Relaxed structures from a DFT study of a single Cu adatom on Ru(0001) with In in a quarter of its top layer

They can include metastable forms and reference structures, such as a clean host or a free molecule. Learned potentials proposed many of the starting structures, and made any amorphous part.

A clean slab (In4Ru60, net moment 9.7 μB), relaxed in r2SCAN+rVV10 with the first 32 atoms held:
64
Lattice="10.7864 0 0 5.3932 9.3413 0 0 0 21.9" pbc="T T F"
Ru 0 -0.001 2
Ru 2.696 -0.001 2
Ru 5.393 -0.001 2
Ru 8.089 -0.001 2
Ru 1.348 2.335 2
Ru 4.045 2.335 2
Ru 6.741 2.335 2
Ru 9.438 2.335 2
Ru 2.696 4.67 2
Ru 5.393 4.67 2
Ru 8.089 4.67 2
Ru 10.786 4.67 2
Ru 4.045 7.005 2
Ru 6.741 7.005 2
Ru 9.438 7.005 2
Ru 12.134 7.005 2
Ru 2.696 1.556 4.127
Ru 5.393 1.556 4.127
Ru 8.089 1.556 4.127
Ru 10.786 1.556 4.127
Ru 4.045 3.892 4.127
Ru 6.741 3.892 4.127
Ru 9.438 3.892 4.127
Ru 12.134 3.892 4.127
Ru 5.393 6.227 4.127
Ru 8.089 6.227 4.127
Ru 10.786 6.227 4.127
Ru 13.483 6.227 4.127
Ru 6.741 8.562 4.127
Ru 9.438 8.562 4.127
Ru 12.134 8.562 4.127
Ru 14.831 8.562 4.127
Ru 0 -0.001 6.238
Ru 2.696 0.026 6.228
Ru 5.393 -0.001 6.238
Ru 8.089 0.026 6.228
Ru 1.371 2.321 6.228
Ru 4.021 2.321 6.228
Ru 6.764 2.321 6.228
Ru 9.415 2.321 6.228
Ru 2.696 4.67 6.238
Ru 5.393 4.697 6.228
Ru 8.089 4.67 6.238
Ru 10.786 4.697 6.228
Ru 4.068 6.992 6.228
Ru 6.718 6.992 6.228
Ru 9.461 6.992 6.228
Ru 12.111 6.992 6.228
Ru 5.393 1.547 8.304
Ru 10.786 1.547 8.304
Ru 4.037 3.896 8.304
Ru 6.749 3.896 8.304
Ru 9.43 3.896 8.304
Ru 12.142 3.896 8.304
Ru 8.089 6.218 8.304
Ru 13.483 6.218 8.304
Ru 6.733 8.567 8.304
Ru 9.446 8.567 8.304
Ru 12.127 8.567 8.304
Ru 14.839 8.567 8.304
In 2.696 1.556 8.981
In 8.089 1.556 8.981
In 5.393 6.227 8.981
In 10.786 6.227 8.981

A clean slab (In4Ru60), relaxed in PBEsol with the first 32 atoms held:
64
Lattice="10.7644 0 0 5.3822 9.3222 0 0 0 21.8553" pbc="T T F"
Ru 0 -0.001 1.996
Ru 2.691 -0.001 1.996
Ru 5.382 -0.001 1.996
Ru 8.073 -0.001 1.996
Ru 1.345 2.33 1.996
Ru 4.036 2.33 1.996
Ru 6.728 2.33 1.996
Ru 9.419 2.33 1.996
Ru 2.691 4.66 1.996
Ru 5.382 4.66 1.996
Ru 8.073 4.66 1.996
Ru 10.764 4.66 1.996
Ru 4.036 6.991 1.996
Ru 6.727 6.991 1.996
Ru 9.419 6.991 1.996
Ru 12.11 6.991 1.996
Ru 2.691 1.553 4.118
Ru 5.382 1.553 4.118
Ru 8.073 1.553 4.118
Ru 10.764 1.553 4.118
Ru 4.036 3.884 4.118
Ru 6.728 3.884 4.118
Ru 9.418 3.884 4.118
Ru 12.11 3.884 4.118
Ru 5.382 6.214 4.118
Ru 8.073 6.214 4.118
Ru 10.764 6.214 4.118
Ru 13.455 6.214 4.118
Ru 6.727 8.545 4.118
Ru 9.419 8.545 4.118
Ru 12.11 8.545 4.118
Ru 14.801 8.545 4.118
Ru 0 -0.001 6.231
Ru 2.691 0.025 6.217
Ru 5.382 -0.001 6.231
Ru 8.073 0.025 6.217
Ru 1.367 2.317 6.217
Ru 4.014 2.317 6.217
Ru 6.749 2.317 6.217
Ru 9.397 2.317 6.217
Ru 2.691 4.66 6.231
Ru 5.382 4.686 6.217
Ru 8.073 4.66 6.231
Ru 10.764 4.686 6.217
Ru 4.058 6.978 6.217
Ru 6.705 6.978 6.217
Ru 9.441 6.978 6.217
Ru 12.088 6.978 6.217
Ru 5.382 1.544 8.279
Ru 10.764 1.544 8.279
Ru 4.029 3.888 8.279
Ru 6.735 3.888 8.279
Ru 9.411 3.888 8.279
Ru 12.117 3.888 8.279
Ru 8.073 6.205 8.279
Ru 13.455 6.205 8.279
Ru 6.72 8.549 8.279
Ru 9.426 8.549 8.279
Ru 12.102 8.549 8.279
Ru 14.809 8.549 8.279
In 2.691 1.553 8.942
In 8.073 1.553 8.942
In 5.382 6.214 8.942
In 10.764 6.214 8.942

A clean slab (In4Ru60), relaxed in RPBE with the first 32 atoms held:
64
Lattice="10.9376 0 0 5.4688 9.4723 0 0 0 22.207" pbc="T T F"
Ru 0 -0.001 2.028
Ru 2.734 -0.001 2.028
Ru 5.468 -0.001 2.028
Ru 8.203 -0.001 2.028
Ru 1.367 2.367 2.028
Ru 4.101 2.367 2.028
Ru 6.836 2.367 2.028
Ru 9.57 2.367 2.028
Ru 2.734 4.735 2.028
Ru 5.468 4.735 2.028
Ru 8.203 4.735 2.028
Ru 10.937 4.735 2.028
Ru 4.101 7.104 2.028
Ru 6.836 7.104 2.028
Ru 9.57 7.104 2.028
Ru 12.305 7.104 2.028
Ru 2.734 1.578 4.184
Ru 5.469 1.578 4.184
Ru 8.203 1.578 4.184
Ru 10.937 1.578 4.184
Ru 4.101 3.946 4.184
Ru 6.836 3.946 4.184
Ru 9.57 3.946 4.184
Ru 12.305 3.946 4.184
Ru 5.468 6.314 4.184
Ru 8.203 6.314 4.184
Ru 10.937 6.314 4.184
Ru 13.672 6.314 4.184
Ru 6.836 8.682 4.184
Ru 9.57 8.682 4.184
Ru 12.304 8.682 4.184
Ru 15.039 8.682 4.184
Ru 0 -0.001 6.33
Ru 2.734 0.029 6.316
Ru 5.468 -0.001 6.33
Ru 8.203 0.029 6.316
Ru 1.392 2.353 6.316
Ru 4.076 2.353 6.316
Ru 6.861 2.353 6.316
Ru 9.545 2.353 6.316
Ru 2.734 4.735 6.33
Ru 8.203 4.735 6.33
Ru 5.468 4.765 6.316
Ru 10.937 4.765 6.316
Ru 4.127 7.089 6.316
Ru 6.81 7.089 6.316
Ru 9.596 7.089 6.316
Ru 12.279 7.089 6.316
Ru 5.468 1.569 8.404
Ru 10.937 1.569 8.404
Ru 4.093 3.951 8.404
Ru 6.844 3.951 8.404
Ru 9.562 3.951 8.404
Ru 12.312 3.951 8.404
Ru 8.203 6.305 8.404
Ru 13.672 6.305 8.404
Ru 6.828 8.687 8.404
Ru 9.578 8.687 8.404
Ru 12.297 8.687 8.404
Ru 15.047 8.687 8.404
In 2.734 1.578 9.143
In 8.203 1.578 9.143
In 5.468 6.314 9.143
In 10.937 6.314 9.143

A clean slab (In4Ru60), relaxed in RPBE with the first 32 atoms held:
64
Lattice="10.9376 0 0 5.4688 9.4723 0 0 0 22.207" pbc="T T F"
Ru 1.371 2.36 2.028
Ru 4.105 2.36 2.028
Ru 6.84 2.36 2.028
Ru 9.574 2.36 2.028
Ru 2.738 4.728 2.028
Ru 5.473 4.728 2.028
Ru 8.207 4.728 2.028
Ru 10.941 4.728 2.028
Ru 4.105 7.096 2.028
Ru 6.84 7.096 2.028
Ru 9.574 7.096 2.028
Ru 12.309 7.096 2.028
Ru 5.473 9.464 2.028
Ru 8.207 9.464 2.028
Ru 10.941 9.464 2.028
Ru 13.676 9.464 2.028
Ru 2.738 1.571 4.184
Ru 5.473 1.571 4.184
Ru 8.207 1.571 4.184
Ru 10.941 1.571 4.184
Ru 4.105 3.939 4.184
Ru 6.84 3.939 4.184
Ru 9.574 3.939 4.184
Ru 12.309 3.939 4.184
Ru 5.473 6.307 4.184
Ru 8.207 6.307 4.184
Ru 10.941 6.307 4.184
Ru 13.676 6.307 4.184
Ru 6.84 8.675 4.184
Ru 9.574 8.675 4.184
Ru 12.309 8.675 4.184
Ru 15.043 8.675 4.184
Ru 2.73 0.026 6.307
Ru 8.198 0.026 6.307
Ru 1.396 2.336 6.307
Ru 6.865 2.336 6.307
Ru 4.091 2.352 6.328
Ru 9.559 2.352 6.328
Ru 2.727 4.721 6.331
Ru 8.195 4.721 6.331
Ru 5.464 4.762 6.307
Ru 10.933 4.762 6.307
Ru 4.13 7.072 6.307
Ru 6.825 7.088 6.328
Ru 9.599 7.072 6.307
Ru 12.294 7.088 6.328
Ru 5.461 9.458 6.331
Ru 10.93 9.458 6.331
Ru 5.564 1.536 8.421
Ru 11.033 1.536 8.421
Ru 6.796 3.914 8.387
Ru 12.265 3.914 8.387
Ru 4.121 4.036 8.421
Ru 9.59 4.036 8.421
Ru 8.299 6.272 8.421
Ru 13.768 6.272 8.421
Ru 9.53 8.65 8.387
Ru 14.999 8.65 8.387
Ru 6.855 8.772 8.421
Ru 12.324 8.772 8.421
In 2.842 1.631 9.15
In 8.311 1.631 9.15
In 5.577 6.367 9.15
In 11.046 6.367 9.15
